Relaxed structures from a DFT study of gaseous MnH(CO); name: carbonylhydridomanganese

They can include metastable forms and fragments. An ion may have rearranged or come apart. Learned potentials proposed many of the starting structures.

The neutral form of MnH(CO) (1 C, 1 H, 1 Mn and 1 O atoms, quintet), relaxed in ωB97X-D3(BJ):
4
pbc="F F F"
Mn -0.603 -0.532 -0.263
H -1.798 -1.586 -0.786
C 0.791 0.697 0.345
O 1.61 1.422 0.704

The cation of MnH(CO) (1 C, 1 H, 1 Mn and 1 O atoms, charge +1, sextet), relaxed in ωB97X-D3(BJ):
4
pbc="F F F"
Mn -0.735 -0.662 -0.332
H -1.892 -1.672 -0.83
C 0.92 0.815 0.405
O 1.706 1.519 0.757

The anion of MnH(CO) (1 C, 1 H, 1 Mn and 1 O atoms, charge -1, quartet), relaxed in ωB97X-D3(BJ):
4
pbc="F F F"
Mn -0.353 -0.353 -0.678
H -1.059 -1.061 -2.037
C 0.459 0.46 0.883
O 0.953 0.955 1.832
